Relaxed structures from a DFT study of Pt on Ga's site in InGaZnO4 (P2/m)

They can include metastable forms and reference structures, such as a clean host or a free molecule. Learned potentials proposed many of the starting structures, and made any amorphous part.

A periodic cell (Ga23In24O96PtZn24, net moment 1 μB), relaxed in HSE06:
168
Lattice="-6.6269 -7.6318 8.5523 -6.6422 7.5823 -8.6074 -3.3892 -9.5682 -8.6349" pbc="T T T"
O -9.833 -2.177 -14.989
O -13.358 -5.815 -12.806
O -6.686 -5.786 -12.78
O -8.327 -2.949 -12.764
O -9.996 -5.774 -12.683
O -11.651 -2.939 -12.696
O -8.334 2.804 -12.681
In -11.68 -4.848 -11.69
In -8.35 -4.839 -11.658
In -10.021 -2.002 -11.665
In -6.689 -1.959 -11.663
In -8.36 0.887 -11.707
O -11.706 -6.757 -10.69
O -6.715 -3.872 -10.667
O -8.389 -1.011 -10.695
O -8.359 -6.733 -10.551
O -10.017 -3.888 -10.553
Zn -11.691 -6.75 -8.704
Zn -5.099 -6.631 -8.674
Zn -6.705 -3.817 -8.684
Zn -8.356 -0.986 -8.704
Ga -6.699 -9.582 -8.609
Ga -8.38 -6.728 -8.609
Ga -10.029 -3.88 -8.61
Ga -5.036 -0.981 -8.611
Ga -6.682 1.852 -8.613
Ga -8.324 4.685 -8.595
O -13.397 -7.766 -8.462
O -6.767 -7.699 -8.403
O -8.409 -4.842 -8.414
O -4.986 -4.696 -8.363
O -10.06 -1.994 -8.425
O -6.705 3.729 -8.395
O -9.975 -7.659 -8.32
O -11.63 -4.807 -8.319
O -6.645 -1.877 -8.313
O -8.282 0.943 -8.3
O -14.989 -6.745 -6.574
O -13.336 -9.658 -6.491
O -6.708 -9.59 -6.457
O -8.408 -6.731 -6.464
O -10.053 -3.889 -6.468
O -11.693 -1.035 -6.464
O -9.931 -9.551 -6.362
O -11.616 -6.707 -6.376
O -5.094 -6.445 -6.373
O -13.264 -3.843 -6.364
O -3.407 -3.808 -6.436
O -5.054 -0.993 -6.438
O -6.697 1.837 -6.433
O -8.347 4.663 -6.425
O -6.643 -3.747 -6.346
O -8.281 -0.941 -6.331
O -9.919 1.888 -6.331
O -4.878 4.706 -6.302
Ga -8.314 -10.518 -6.165
Pt -3.587 -7.784 -6.21
Ga -9.999 -7.668 -6.173
Ga -11.654 -4.823 -6.176
Ga -14.861 -10.642 -6.135
Zn -11.628 -10.559 -6.097
Zn -5.011 -10.551 -6.073
Zn -13.339 -7.716 -6.118
Zn -6.691 -7.634 -6.081
Zn -8.335 -4.793 -6.077
Ga -5.021 -4.643 -6.083
Zn -9.988 -1.952 -6.073
Ga -6.666 -1.881 -6.129
Ga -8.302 0.935 -6.128
Zn -3.341 -1.886 -6.032
Zn -4.99 0.936 -6.032
Zn -6.627 3.769 -6.036
O -8.336 -10.533 -4.227
O -10.008 -7.671 -4.232
O -3.48 -7.718 -4.198
O -11.652 -4.83 -4.236
O -5.017 -4.742 -4.157
O -13.292 -1.968 -4.217
O -6.652 -1.918 -4.186
O -8.303 0.928 -4.187
O -9.985 -13.388 -4.095
O -11.64 -10.531 -4.112
O -13.315 -7.68 -4.132
O -6.666 -7.643 -4.098
O -8.296 -4.784 -4.093
O -9.951 -1.941 -4.09
O -11.6 0.912 -4.067
O -3.315 -1.902 -4.045
O -4.956 0.948 -4.045
In -11.661 -12.44 -3.097
In -8.352 -12.438 -3.079
In -9.995 -9.571 -3.125
In -6.684 -9.569 -3.104
In -11.662 -6.725 -3.121
In -8.339 -6.707 -3.107
In -5.046 -6.694 -3.064
In -13.302 -3.881 -3.125
In -9.979 -3.862 -3.107
In -6.667 -3.826 -3.053
In -11.619 -1.014 -3.076
In -8.302 -0.985 -3.086
In -6.638 1.877 -3.054
In -3.346 -3.824 -3.045
In -4.984 -0.967 -3.047
In -1.666 -0.968 -3.038
In -9.963 1.859 -3.048
In -3.312 1.888 -3.031
O -11.687 -14.361 -2.099
O -6.708 -11.486 -2.091
O -8.356 -8.624 -2.111
O -10.011 -5.78 -2.113
O -3.377 -5.771 -2.087
O -11.654 -2.948 -2.113
O -6.66 -0.036 -2.06
O -9.985 -11.458 -2.008
O -11.656 -8.62 -2.004
O -5.037 -8.614 -1.954
O -13.315 -5.783 -2.006
O -6.677 -5.745 -1.96
O -8.315 -2.892 -1.964
O -5.016 -2.878 -2.047
O -9.935 -0.047 -1.976
O -8.388 -14.36 -1.93
O -1.672 -2.883 -1.934
O -3.309 -0.01 -1.915
Zn -6.697 -11.471 -0.105
Ga -10.012 -11.447 -0.066
Zn -8.325 -8.605 -0.126
Zn -9.965 -5.772 -0.128
Zn -3.348 -5.742 -0.093
Zn -11.595 -2.949 -0.127
Zn -4.98 -2.876 -0.064
Zn -13.228 -0.154 -0.097
Zn -6.619 -0.028 -0.078
Ga -8.384 -14.355 0.015
Ga -5.036 -8.611 -0.016
Ga -6.669 -5.754 -0.014
Ga -8.305 -2.911 -0.021
Ga -9.936 -0.071 -0.034
O -8.425 -12.445 0.144
O -10.047 -9.569 0.142
O -11.693 -6.736 0.144
O -5.061 -6.728 0.176
O -6.695 -3.876 0.181
O -11.497 -1.027 0.211
O -8.323 -1.033 0.185
O -1.716 -1.02 0.224
O -10.061 -15.329 0.316
O -6.633 -9.534 0.29
O -8.262 -6.678 0.284
O -9.888 -3.849 0.279
O -3.281 -3.813 0.301
O -4.91 -0.937 0.328
O -6.682 -5.766 2.15
O -8.319 -2.927 2.152
O -8.247 -8.564 2.253
O -9.887 -5.739 2.256
O -4.903 -2.838 2.268
Ga -6.646 -9.547 2.446
Zn -8.356 -12.414 2.491
Ga -8.274 -6.693 2.457
Ga -9.898 -3.872 2.462
Ga -3.306 -3.822 2.49
Zn -4.984 -6.689 2.555
Zn -6.614 -3.833 2.555
O -8.286 -6.694 4.404
In -6.632 -5.738 5.537
O -6.649 -7.661 6.531

A periodic cell (Ga23In24O96PtZn24, charge -1), relaxed in HSE06:
168
Lattice="-6.6269 -7.6318 8.5523 -6.6422 7.5823 -8.6074 -3.3892 -9.5682 -8.6349" pbc="T T T"
O -9.819 -2.22 -15.023
O -13.365 -5.816 -12.792
O -6.687 -5.785 -12.776
O -8.328 -2.945 -12.759
O -9.993 -5.766 -12.69
O -11.659 -2.947 -12.694
O -8.34 2.814 -12.673
In -11.682 -4.847 -11.694
In -8.353 -4.835 -11.658
In -10.034 -2 -11.666
In -6.695 -1.957 -11.657
In -8.384 0.876 -11.749
O -11.687 -6.748 -10.694
O -6.724 -3.867 -10.663
O -8.397 -1.005 -10.695
O -8.361 -6.726 -10.553
O -10.016 -3.884 -10.548
Zn -11.685 -6.762 -8.693
Zn -6.707 -3.813 -8.679
Zn -8.362 -0.978 -8.71
Ga -6.708 -9.589 -8.598
O -13.357 -7.808 -8.566
Ga -8.365 -6.736 -8.605
Zn -5.075 -6.626 -8.638
Ga -10.031 -3.885 -8.606
Ga -5.04 -0.97 -8.612
Ga -6.688 1.86 -8.621
Ga -8.329 4.696 -8.586
Ga -14.995 -6.756 -8.524
O -6.761 -7.708 -8.427
O -8.408 -4.846 -8.411
O -4.987 -4.67 -8.378
O -10.061 -1.994 -8.413
O -6.707 3.735 -8.391
O -9.958 -7.671 -8.329
O -11.635 -4.81 -8.319
O -6.65 -1.866 -8.312
O -8.284 0.947 -8.291
O -14.706 -6.586 -6.668
O -13.324 -9.656 -6.5
O -6.749 -9.617 -6.472
O -8.377 -6.749 -6.466
O -10.047 -3.898 -6.47
O -11.687 -1.015 -6.46
O -9.934 -9.559 -6.355
O -11.567 -6.712 -6.381
O -5.12 -6.412 -6.401
O -13.238 -3.805 -6.36
O -3.395 -3.79 -6.434
O -5.056 -0.981 -6.436
O -6.698 1.85 -6.429
O -8.358 4.68 -6.423
O -6.637 -3.74 -6.346
O -8.281 -0.934 -6.324
O -9.92 1.898 -6.331
O -4.868 4.713 -6.302
Ga -8.331 -10.536 -6.155
Pt -3.741 -7.873 -6.213
Ga -9.969 -7.674 -6.175
Ga -11.658 -4.831 -6.187
Ga -14.85 -10.63 -6.128
Zn -11.631 -10.564 -6.102
Zn -5.006 -10.494 -6.076
Zn -13.303 -7.714 -6.111
Zn -6.629 -7.664 -6.082
Zn -8.322 -4.809 -6.088
Ga -5.004 -4.635 -6.083
Zn -9.989 -1.958 -6.086
Ga -6.666 -1.877 -6.135
Ga -8.303 0.945 -6.125
Zn -3.34 -1.875 -6.028
Zn -4.994 0.947 -6.029
Zn -6.632 3.792 -6.045
O -8.343 -10.547 -4.219
O -10.006 -7.673 -4.23
O -3.527 -7.744 -4.181
O -11.659 -4.838 -4.241
O -5.015 -4.74 -4.155
O -13.293 -1.958 -4.208
O -6.648 -1.919 -4.192
O -8.306 0.937 -4.189
O -9.983 -13.39 -4.075
O -11.655 -10.529 -4.118
O -13.313 -7.687 -4.122
O -6.679 -7.651 -4.093
O -8.296 -4.791 -4.102
O -9.957 -1.953 -4.106
O -3.313 -1.897 -4.04
O -11.601 0.92 -4.049
O -4.951 0.954 -4.044
In -11.666 -12.437 -3.09
In -10.002 -9.57 -3.139
In -6.688 -9.573 -3.103
In -11.668 -6.725 -3.12
In -8.341 -6.713 -3.111
In -5.051 -6.703 -3.067
In -13.307 -3.883 -3.126
In -9.981 -3.868 -3.123
In -6.666 -3.831 -3.061
In -11.62 -1.017 -3.07
In -8.301 -0.99 -3.114
In -6.638 1.882 -3.062
In -8.357 -12.441 -3.029
In -3.347 -3.823 -3.039
In -4.983 -0.965 -3.044
In -1.666 -0.964 -3.02
In -9.965 1.86 -3.004
In -3.31 1.891 -3.01
O -11.693 -14.349 -2.083
O -6.697 -11.478 -2.085
O -8.364 -8.627 -2.11
O -10.012 -5.782 -2.116
O -3.378 -5.775 -2.09
O -11.653 -2.962 -2.12
O -5.022 -2.88 -2.051
O -6.666 -0.037 -2.075
O -10.013 -11.433 -2.026
O -11.66 -8.616 -2.002
O -13.325 -5.785 -2.008
O -6.68 -5.749 -1.963
O -8.316 -2.901 -1.979
O -9.923 -0.081 -2.007
O -8.383 -14.356 -1.908
O -5.051 -8.622 -1.939
O -1.672 -2.884 -1.931
O -3.318 -0.013 -1.916
Zn -6.706 -11.463 -0.089
Ga -10.018 -11.423 -0.08
Zn -8.325 -8.599 -0.129
Zn -9.964 -5.772 -0.131
Zn -3.348 -5.737 -0.098
Zn -11.592 -2.951 -0.131
Zn -4.982 -2.883 -0.065
Zn -13.216 -0.137 -0.063
Ga -9.923 -0.088 -0.057
Zn -6.619 -0.033 -0.093
O -8.444 -12.391 0.05
Ga -5.038 -8.605 -0.012
Ga -6.669 -5.757 -0.016
Ga -8.302 -2.92 -0.035
O -10.053 -9.547 0.146
O -11.697 -6.725 0.144
O -5.06 -6.721 0.174
O -6.696 -3.883 0.172
O -8.312 -1.051 0.177
O -11.479 -1.039 0.175
O -1.722 -1.016 0.206
O -10.05 -15.323 0.314
O -6.636 -9.517 0.299
O -8.263 -6.674 0.282
O -9.884 -3.852 0.274
O -3.281 -3.812 0.292
O -4.925 -0.95 0.305
O -6.682 -5.765 2.154
O -8.314 -2.936 2.157
O -8.246 -8.55 2.265
O -9.885 -5.736 2.258
O -4.911 -2.851 2.265
Zn -8.336 -12.389 2.496
Ga -6.638 -9.526 2.454
Ga -8.273 -6.685 2.478
Ga -9.897 -3.869 2.468
Ga -3.305 -3.814 2.51
Zn -4.98 -6.674 2.578
Zn -6.615 -3.839 2.58
O -8.283 -6.685 4.42
In -6.628 -5.733 5.581
O -6.647 -7.666 6.545

A periodic cell (Ga23In24O96PtZn24, charge +2, net moment 1 μB), relaxed in HSE06:
168
Lattice="-6.6269 -7.6318 8.5523 -6.6422 7.5823 -8.6074 -3.3892 -9.5682 -8.6349" pbc="T T T"
O -9.884 -2.023 -14.895
O -13.344 -5.807 -12.827
O -6.697 -5.787 -12.789
O -8.343 -2.946 -12.78
O -10.003 -5.788 -12.663
O -11.645 -2.936 -12.688
O -8.32 2.81 -12.677
In -11.683 -4.86 -11.671
In -8.349 -4.851 -11.655
In -6.685 -1.962 -11.656
In -8.321 0.908 -11.652
In -10.014 -2.02 -11.628
O -11.731 -6.778 -10.675
O -6.705 -3.886 -10.666
O -8.383 -1.013 -10.7
O -10.014 -3.904 -10.551
O -8.343 -6.748 -10.541
Zn -5.095 -6.662 -8.751
Zn -11.683 -6.739 -8.699
Zn -6.701 -3.837 -8.683
Zn -8.346 -0.997 -8.693
Ga -13.357 -9.623 -8.646
Ga -6.702 -9.585 -8.62
Ga -8.375 -6.726 -8.608
Ga -10.023 -3.88 -8.602
Ga -5.038 -0.991 -8.605
Ga -6.677 1.851 -8.597
Ga -8.318 4.689 -8.596
O -10.057 -1.996 -8.45
O -6.739 -7.693 -8.352
O -8.405 -4.847 -8.41
O -6.707 3.731 -8.398
O -13.457 -7.719 -8.341
O -9.973 -7.653 -8.308
O -11.627 -4.805 -8.313
O -4.985 -4.767 -8.265
O -6.639 -1.905 -8.315
O -8.28 0.937 -8.316
O -13.346 -9.651 -6.47
O -8.407 -6.723 -6.458
O -10.049 -3.876 -6.469
O -11.683 -1.041 -6.479
O -6.725 -9.6 -6.445
O -9.942 -9.548 -6.371
O -15.14 -6.804 -6.361
O -11.611 -6.692 -6.371
O -13.255 -3.837 -6.374
O -3.406 -3.81 -6.431
O -5.06 -1.002 -6.444
O -6.7 1.831 -6.439
O -8.337 4.658 -6.429
O -4.964 -6.561 -6.306
O -6.641 -3.769 -6.339
O -8.277 -0.951 -6.347
O -9.91 1.882 -6.337
O -4.908 4.714 -6.293
Ga -8.338 -10.527 -6.171
Ga -9.996 -7.667 -6.163
Pt -3.447 -7.713 -6.179
Ga -11.64 -4.806 -6.161
Ga -14.867 -10.647 -6.141
Zn -11.626 -10.566 -6.088
Zn -13.25 -7.745 -6.089
Zn -6.764 -7.681 -6.059
Zn -8.346 -4.785 -6.063
Ga -5.019 -4.643 -6.095
Zn -9.98 -1.945 -6.061
Ga -6.667 -1.893 -6.123
Ga -8.299 0.921 -6.133
Zn -5.096 -10.6 -6.041
Zn -3.349 -1.87 -6.033
Zn -4.996 0.927 -6.033
Zn -6.635 3.747 -6.014
O -8.345 -10.518 -4.227
O -10.005 -7.671 -4.228
O -3.437 -7.7 -4.215
O -11.651 -4.813 -4.226
O -5.016 -4.769 -4.184
O -13.292 -1.964 -4.225
O -6.66 -1.922 -4.183
O -8.299 0.911 -4.186
O -9.994 -13.376 -4.133
O -11.634 -10.525 -4.105
O -13.311 -7.669 -4.133
O -6.65 -7.636 -4.101
O -8.303 -4.781 -4.086
O -9.945 -1.928 -4.078
O -11.594 0.906 -4.103
O -3.322 -1.908 -4.05
O -4.967 0.937 -4.044
In -11.664 -12.445 -3.129
In -8.353 -12.424 -3.149
In -9.998 -9.573 -3.096
In -6.685 -9.567 -3.088
In -11.648 -6.717 -3.109
In -8.342 -6.701 -3.099
In -13.291 -3.863 -3.102
In -9.979 -3.85 -3.087
In -6.674 -3.823 -3.061
In -11.621 -1.004 -3.104
In -8.308 -0.984 -3.056
In -1.674 -0.968 -3.064
In -9.951 1.852 -3.114
In -3.319 1.879 -3.06
In -5.054 -6.681 -3.034
In -3.346 -3.822 -3.046
In -4.992 -0.974 -3.046
In -6.64 1.868 -3.036
O -11.67 -14.375 -2.131
O -6.727 -11.499 -2.088
O -8.352 -8.62 -2.108
O -10.009 -5.769 -2.103
O -3.373 -5.769 -2.093
O -11.653 -2.908 -2.093
O -5.018 -2.891 -2.056
O -8.384 -14.356 -2.011
O -9.983 -11.502 -1.978
O -11.658 -8.621 -2.002
O -5.022 -8.605 -1.97
O -13.299 -5.769 -1.999
O -6.681 -5.736 -1.958
O -8.318 -2.885 -1.951
O -6.664 -0.043 -2.046
O -1.673 -2.864 -1.93
O -9.975 -0.016 -1.936
O -3.3 -0.007 -1.912
Ga -8.365 -14.339 -0.155
Zn -13.253 -0.139 -0.175
Ga -10.016 -11.475 -0.051
Zn -6.684 -11.47 -0.107
Zn -8.33 -8.609 -0.12
Zn -9.978 -5.764 -0.119
Zn -3.343 -5.74 -0.089
Zn -11.614 -2.932 -0.111
Zn -4.985 -2.876 -0.075
Zn -6.631 -0.027 -0.065
Ga -5.028 -8.611 -0.015
Ga -6.675 -5.749 -0.013
Ga -8.32 -2.9 -0.012
O -10.051 -9.599 0.137
O -11.694 -6.747 0.145
O -8.417 -12.511 0.247
O -5.062 -6.726 0.165
O -6.704 -3.867 0.193
O -8.357 -1.014 0.194
O -9.982 -15.291 0.348
O -6.629 -9.536 0.275
O -8.271 -6.677 0.285
O -9.91 -3.832 0.289
O -3.279 -3.804 0.305
O -11.56 -0.984 0.327
O -1.697 -0.999 0.268
O -4.909 -0.934 0.328
O -6.686 -5.77 2.144
O -8.337 -2.919 2.148
O -8.25 -8.571 2.237
O -9.902 -5.736 2.247
O -4.903 -2.838 2.272
Ga -6.64 -9.532 2.437
Ga -8.287 -6.693 2.422
Ga -9.915 -3.871 2.45
Zn -8.341 -12.303 2.525
Zn -4.981 -6.69 2.514
Zn -6.624 -3.831 2.51
Ga -3.307 -3.829 2.465
O -8.301 -6.702 4.374
In -6.641 -5.74 5.437
O -6.654 -7.633 6.499

A periodic cell (Ga23In24O96PtZn24, charge +1), relaxed in HSE06:
168
Lattice="-6.6269 -7.6318 8.5523 -6.6422 7.5823 -8.6074 -3.3892 -9.5682 -8.6349" pbc="T T T"
O -9.817 -2.125 -14.94
O -13.348 -5.812 -12.818
O -6.686 -5.788 -12.784
O -8.325 -2.957 -12.759
O -9.998 -5.782 -12.669
O -11.645 -2.94 -12.694
O -8.334 2.8 -12.688
In -11.68 -4.855 -11.677
In -8.345 -4.848 -11.65
In -6.684 -1.961 -11.662
In -8.344 0.895 -11.684
In -10.015 -2.015 -11.647
O -11.723 -6.77 -10.677
O -6.705 -3.879 -10.667
O -8.387 -1.011 -10.7
O -8.349 -6.741 -10.543
O -10.017 -3.898 -10.549
Zn -11.698 -6.746 -8.697
Zn -5.1 -6.631 -8.716
Zn -6.703 -3.82 -8.686
Zn -8.352 -0.99 -8.701
Ga -6.686 -9.575 -8.616
Ga -8.379 -6.722 -8.605
Ga -10.029 -3.88 -8.604
Ga -5.036 -0.983 -8.614
Ga -6.678 1.85 -8.611
Ga -8.316 4.683 -8.6
O -13.449 -7.738 -8.377
O -6.75 -7.687 -8.374
O -8.407 -4.84 -8.411
O -10.059 -1.995 -8.438
O -6.702 3.727 -8.401
O -9.978 -7.651 -8.312
O -11.632 -4.807 -8.316
O -4.986 -4.718 -8.344
O -6.642 -1.884 -8.318
O -8.28 0.94 -8.31
O -13.338 -9.666 -6.484
O -15.163 -6.815 -6.473
O -8.409 -6.724 -6.462
O -10.058 -3.885 -6.469
O -11.693 -1.045 -6.475
O -6.687 -9.578 -6.45
O -9.927 -9.547 -6.369
O -11.635 -6.708 -6.377
O -13.279 -3.857 -6.372
O -3.414 -3.793 -6.441
O -5.057 -0.994 -6.443
O -6.696 1.832 -6.438
O -8.334 4.659 -6.427
O -5.01 -6.456 -6.335
O -6.643 -3.751 -6.345
O -8.28 -0.945 -6.339
O -9.913 1.885 -6.334
O -4.887 4.699 -6.298
Ga -8.306 -10.509 -6.173
Pt -3.534 -7.772 -6.204
Ga -10.004 -7.665 -6.173
Ga -11.656 -4.82 -6.175
Ga -14.854 -10.662 -6.125
Zn -11.618 -10.561 -6.094
Zn -5.026 -10.578 -6.063
Zn -13.336 -7.737 -6.118
Zn -6.708 -7.626 -6.082
Zn -8.343 -4.783 -6.072
Ga -5.021 -4.628 -6.076
Zn -9.986 -1.949 -6.068
Ga -6.666 -1.882 -6.125
Ga -8.299 0.928 -6.131
Zn -3.345 -1.87 -6.031
Zn -4.991 0.933 -6.032
Zn -6.626 3.753 -6.023
O -8.33 -10.52 -4.234
O -10.008 -7.668 -4.237
O -3.473 -7.725 -4.219
O -11.653 -4.824 -4.239
O -5.017 -4.739 -4.156
O -13.292 -1.972 -4.228
O -6.653 -1.915 -4.183
O -8.297 0.922 -4.186
O -9.985 -13.381 -4.118
O -11.63 -10.529 -4.11
O -13.323 -7.675 -4.146
O -6.654 -7.634 -4.107
O -8.295 -4.778 -4.091
O -9.944 -1.932 -4.085
O -11.594 0.907 -4.09
O -3.318 -1.902 -4.046
O -4.959 0.945 -4.043
In -11.657 -12.441 -3.11
In -8.349 -12.429 -3.123
In -9.992 -9.569 -3.115
In -6.68 -9.566 -3.102
In -11.658 -6.722 -3.127
In -8.339 -6.701 -3.11
In -5.049 -6.685 -3.054
In -13.299 -3.877 -3.125
In -9.978 -3.857 -3.102
In -11.618 -1.012 -3.092
In -8.302 -0.981 -3.069
In -1.667 -0.969 -3.056
In -9.956 1.855 -3.087
In -6.669 -3.818 -3.049
In -3.346 -3.821 -3.041
In -4.985 -0.967 -3.044
In -6.638 1.873 -3.04
In -3.311 1.884 -3.048
O -11.673 -14.369 -2.119
O -6.719 -11.492 -2.09
O -8.349 -8.618 -2.116
O -10.011 -5.776 -2.115
O -3.375 -5.774 -2.092
O -11.654 -2.935 -2.113
O -8.392 -14.362 -1.969
O -9.969 -11.476 -1.998
O -11.658 -8.618 -2.011
O -5.029 -8.609 -1.965
O -13.309 -5.779 -2.01
O -6.679 -5.74 -1.959
O -8.317 -2.886 -1.957
O -5.014 -2.875 -2.043
O -9.948 -0.024 -1.956
O -6.658 -0.037 -2.048
O -1.67 -2.877 -1.937
O -3.297 -0.005 -1.912
Ga -8.406 -14.361 -0.076
Ga -10.015 -11.456 -0.063
Zn -6.698 -11.479 -0.107
Zn -8.325 -8.606 -0.13
Zn -9.969 -5.77 -0.131
Zn -3.345 -5.743 -0.093
Zn -11.597 -2.949 -0.128
Zn -4.976 -2.869 -0.062
Zn -13.229 -0.166 -0.145
Zn -6.617 -0.025 -0.066
Ga -5.034 -8.614 -0.018
Ga -6.669 -5.75 -0.014
Ga -8.309 -2.904 -0.015
Ga -9.951 -0.066 -0.022
O -10.047 -9.578 0.128
O -11.691 -6.739 0.139
O -8.427 -12.495 0.21
O -5.061 -6.73 0.172
O -6.693 -3.869 0.187
O -11.517 -1.02 0.244
O -8.334 -1.02 0.188
O -1.698 -1.014 0.244
O -10.048 -15.334 0.326
O -6.633 -9.542 0.28
O -8.263 -6.677 0.283
O -9.892 -3.845 0.281
O -3.274 -3.81 0.302
O -4.895 -0.925 0.337
O -6.681 -5.766 2.144
O -8.324 -2.923 2.147
O -8.248 -8.568 2.241
O -9.891 -5.741 2.251
O -4.893 -2.83 2.267
Ga -6.648 -9.551 2.436
Ga -8.277 -6.694 2.435
Zn -8.378 -12.381 2.499
Zn -4.982 -6.694 2.529
Ga -9.899 -3.876 2.456
Zn -6.612 -3.828 2.528
Ga -3.301 -3.825 2.475
O -8.29 -6.699 4.385
In -6.636 -5.741 5.479
O -6.648 -7.651 6.507

A periodic cell (Ga23In24O96PtZn24, net moment 1 μB), relaxed in HSE06:
168
Lattice="-6.6269 -7.6318 8.5523 -6.6422 7.5823 -8.6074 -3.3892 -9.5682 -8.6349" pbc="T T T"
O -9.832 -2.175 -14.99
O -13.357 -5.813 -12.808
O -6.685 -5.784 -12.782
O -8.326 -2.947 -12.765
O -9.994 -5.772 -12.684
O -11.65 -2.937 -12.698
O -8.332 2.806 -12.682
In -11.678 -4.846 -11.692
In -8.349 -4.838 -11.66
In -10.02 -2 -11.666
In -6.687 -1.957 -11.665
In -8.359 0.888 -11.708
O -11.704 -6.755 -10.692
O -6.714 -3.871 -10.668
O -8.388 -1.009 -10.696
O -8.358 -6.731 -10.553
O -10.015 -3.886 -10.555
Zn -11.689 -6.748 -8.705
Zn -5.097 -6.629 -8.676
Zn -6.704 -3.815 -8.686
Zn -8.354 -0.984 -8.706
Ga -6.697 -9.58 -8.611
Ga -8.378 -6.726 -8.61
Ga -10.028 -3.878 -8.611
Ga -5.034 -0.979 -8.613
Ga -6.68 1.854 -8.614
Ga -8.323 4.687 -8.597
O -13.396 -7.764 -8.463
O -6.765 -7.697 -8.405
O -8.408 -4.84 -8.416
O -4.985 -4.694 -8.365
O -10.058 -1.992 -8.426
O -6.704 3.731 -8.397
O -9.973 -7.658 -8.322
O -11.629 -4.805 -8.32
O -6.643 -1.875 -8.315
O -8.281 0.944 -8.301
O -14.987 -6.743 -6.575
O -13.334 -9.656 -6.493
O -6.707 -9.588 -6.459
O -8.407 -6.729 -6.466
O -10.052 -3.887 -6.469
O -11.691 -1.033 -6.466
O -9.93 -9.549 -6.363
O -11.615 -6.705 -6.377
O -5.093 -6.443 -6.375
O -13.262 -3.842 -6.366
O -3.405 -3.806 -6.437
O -5.053 -0.991 -6.439
O -6.695 1.839 -6.435
O -8.346 4.664 -6.427
O -6.642 -3.745 -6.348
O -8.279 -0.94 -6.333
O -9.917 1.889 -6.333
O -4.877 4.708 -6.303
Ga -8.313 -10.516 -6.167
Pt -3.585 -7.782 -6.212
Ga -9.998 -7.666 -6.174
Ga -11.652 -4.821 -6.178
Ga -14.86 -10.641 -6.136
Zn -11.627 -10.557 -6.099
Zn -5.01 -10.549 -6.075
Zn -13.337 -7.714 -6.119
Zn -6.689 -7.632 -6.083
Zn -8.334 -4.791 -6.079
Ga -5.019 -4.641 -6.085
Zn -9.987 -1.95 -6.075
Ga -6.664 -1.88 -6.131
Ga -8.3 0.936 -6.129
Zn -3.34 -1.884 -6.034
Zn -4.989 0.938 -6.034
Zn -6.626 3.771 -6.038
O -8.334 -10.531 -4.229
O -10.007 -7.669 -4.234
O -3.479 -7.716 -4.199
O -11.651 -4.828 -4.238
O -5.016 -4.741 -4.158
O -13.29 -1.966 -4.218
O -6.651 -1.916 -4.188
O -8.302 0.93 -4.188
O -9.983 -13.387 -4.097
O -11.638 -10.529 -4.114
O -13.314 -7.678 -4.134
O -6.664 -7.641 -4.1
O -8.294 -4.783 -4.095
O -9.949 -1.939 -4.092
O -11.598 0.914 -4.068
O -3.314 -1.9 -4.046
O -4.954 0.95 -4.047
In -11.659 -12.439 -3.099
In -8.351 -12.436 -3.081
In -9.994 -9.57 -3.126
In -6.682 -9.567 -3.105
In -11.66 -6.723 -3.123
In -8.337 -6.706 -3.109
In -5.045 -6.692 -3.065
In -13.301 -3.88 -3.126
In -9.977 -3.86 -3.109
In -6.665 -3.824 -3.054
In -11.618 -1.012 -3.078
In -8.301 -0.983 -3.088
In -6.637 1.879 -3.055
In -3.345 -3.823 -3.047
In -4.983 -0.966 -3.048
In -1.665 -0.967 -3.039
In -9.962 1.861 -3.049
In -3.31 1.889 -3.032
O -11.686 -14.359 -2.101
O -6.706 -11.484 -2.093
O -8.354 -8.622 -2.112
O -10.009 -5.778 -2.114
O -3.376 -5.769 -2.088
O -11.653 -2.946 -2.115
O -6.659 -0.034 -2.062
O -9.984 -11.456 -2.009
O -11.655 -8.618 -2.006
O -5.035 -8.612 -1.956
O -13.313 -5.781 -2.007
O -6.676 -5.743 -1.961
O -8.314 -2.891 -1.966
O -5.015 -2.876 -2.049
O -9.933 -0.046 -1.978
O -8.387 -14.358 -1.932
O -1.671 -2.881 -1.936
O -3.308 -0.008 -1.917
Zn -6.695 -11.469 -0.106
Ga -10.01 -11.445 -0.068
Zn -8.323 -8.604 -0.128
Zn -9.964 -5.771 -0.129
Zn -3.347 -5.74 -0.095
Zn -11.593 -2.947 -0.128
Zn -4.978 -2.874 -0.065
Zn -13.226 -0.152 -0.098
Zn -6.617 -0.027 -0.079
Ga -8.383 -14.353 0.014
Ga -5.034 -8.609 -0.017
Ga -6.667 -5.753 -0.015
Ga -8.304 -2.909 -0.022
Ga -9.935 -0.069 -0.036
O -8.423 -12.443 0.142
O -10.046 -9.567 0.14
O -11.691 -6.734 0.143
O -5.06 -6.727 0.175
O -6.693 -3.874 0.18
O -11.495 -1.025 0.209
O -8.322 -1.032 0.183
O -1.714 -1.018 0.222
O -10.059 -15.327 0.314
O -6.631 -9.532 0.288
O -8.261 -6.677 0.283
O -9.887 -3.848 0.277
O -3.279 -3.811 0.299
O -4.908 -0.935 0.327
O -6.681 -5.764 2.149
O -8.318 -2.926 2.15
O -8.246 -8.562 2.252
O -9.885 -5.737 2.254
O -4.901 -2.836 2.266
Ga -6.644 -9.545 2.444
Zn -8.354 -12.412 2.49
Ga -8.273 -6.691 2.456
Ga -9.897 -3.87 2.46
Ga -3.305 -3.82 2.488
Zn -4.983 -6.687 2.553
Zn -6.612 -3.831 2.553
O -8.284 -6.692 4.402
In -6.631 -5.736 5.535
O -6.648 -7.66 6.529
